Relaxed structures from a DFT study of the aqueous cleavage of the In-P bond of InCl2(H2O)-PH2 (a cluster model of InP) by HCl; 3 further explicit waters, its parts already together

They can include metastable forms and fragments. Learned potentials proposed many of the starting structures.

The reactants' complex (3 Cl, 11 H, 1 In, 4 O and 1 P atoms, singlet), relaxed in B3LYP-D4 in a continuum of water:
20
pbc="F F F"
O 0.712 0.35 -1.802
In 0.695 -1.762 -1.089
Cl 0.545 -2.802 -3.277
Cl -1.651 -1.912 -0.282
P 2.582 -2.049 0.526
Cl 2.263 2.125 0.156
O -0.569 1.971 1.024
O -0.846 -0.18 2.359
O -1.777 1.334 -1.212
H -0.184 0.768 -1.764
H 1.285 0.914 -1.21
H 2.212 -3.392 0.819
H 1.818 -1.502 1.594
H 0.412 2.056 0.758
H -1.087 1.793 0.172
H -0.658 1.112 1.6
H -1.098 -0.839 1.68
H 0.005 -0.494 2.708
H -2.322 0.537 -1.079
H -2.337 1.974 -1.68

The products' complex (3 Cl, 11 H, 1 In, 4 O and 1 P atoms, singlet), relaxed in B3LYP-D4 in a continuum of water:
20
pbc="F F F"
O 1.551 -1.991 0.647
In -0.59 -1.334 1.181
Cl -1.419 -3.577 0.555
Cl -2.74 -0.126 1.401
P -1.875 2.1 -1.554
Cl -0.04 -1.718 3.559
O 2.579 0.322 -0.363
O 0.428 0.727 1.246
O -0.494 -0.881 -1.083
H 2.068 -1.242 0.258
H 2.056 -2.291 1.421
H -1.667 2.95 -0.44
H -1.699 3.101 -2.543
H -3.29 2.158 -1.526
H 3.461 0.658 -0.135
H 2.492 0.444 -1.322
H 1.204 0.768 0.633
H -0.158 1.46 0.995
H -0.871 0 -1.321
H -0.996 -1.527 -1.608

An intermediate (3 Cl, 11 H, 1 In, 4 O and 1 P atoms, singlet), relaxed in B3LYP-D4 in a continuum of water:
20
pbc="F F F"
O 0.263 -2.841 -0.231
In 0.07 1.055 2.052
Cl 0.632 2.442 0.08
Cl 1.679 -0.812 1.817
P 0.105 2.257 4.258
Cl -2.046 -0.022 1.34
O 2.119 0.359 -1.878
O 0.154 -1.255 -2.253
O -1.975 0.135 -1.866
H 0.629 -2.279 0.485
H -2.042 0.193 -0.889
H -0.565 1.189 4.918
H -1.098 2.958 3.961
H -0.693 -0.689 -2.136
H 1.755 1.044 -1.278
H 2.377 0.836 -2.683
H 0.952 -0.62 -2.14
H 0.18 -1.911 -1.464
H -0.624 -3.091 0.074
H -1.873 1.052 -2.166

An intermediate (3 Cl, 11 H, 1 In, 4 O and 1 P atoms, singlet), relaxed in B3LYP-D4 in a continuum of water:
20
pbc="F F F"
O -0.896 -1.174 -0.016
In 0.137 0.055 -1.652
Cl -1.999 1.303 -2.175
Cl 1.726 1.42 -3.016
P 0.552 1.852 0.361
Cl -0.195 -1.798 -3.241
O 1.179 -1.514 1.751
O 2.006 -1.044 -0.794
O -3.019 0.328 0.721
H -0.277 -1.328 0.737
H -1.688 -0.701 0.357
H 1.813 1.841 0.99
H -0.304 1.813 1.478
H 0.449 3.205 -0.013
H 1.332 -0.827 2.42
H 1.347 -2.358 2.201
H 1.886 -1.23 0.171
H 2.816 -0.512 -0.867
H -3.873 -0.131 0.723
H -2.991 0.8 -0.135
